Relaxed surfaces of Al7Ni8Sn2 (P-3m1)

Miller indices refer to the conventional cell with roughly a = 4.1 Å, c = 15.3 Å. A slab's termination, or an adsorbate's site, needn't be the most stable one. Unless it was free, the lattice is the bulk crystal's, which may come from another functional.

A (0001) slab (Al7Ni8Sn2), relaxed in r2SCAN:
17
Lattice="4.1 0 0 -2.05 3.5507 0 0 0 27.7894" pbc="T T F"
Sn 0 2.367 7.053
Ni 2.05 1.184 8.252
Al 0 0 8.936
Ni 0 2.367 9.789
Al 2.05 1.184 10.62
Ni 0 0 11.431
Al 0 2.367 12.251
Ni 2.05 1.184 13.075
Al 0 0 13.895
Ni 0 2.367 14.715
Al 2.05 1.184 15.538
Ni 0 0 16.358
Al 0 2.367 17.169
Ni 2.05 1.184 18
Al 0 0 18.854
Ni 0 2.367 19.537
Sn 2.05 1.184 20.737
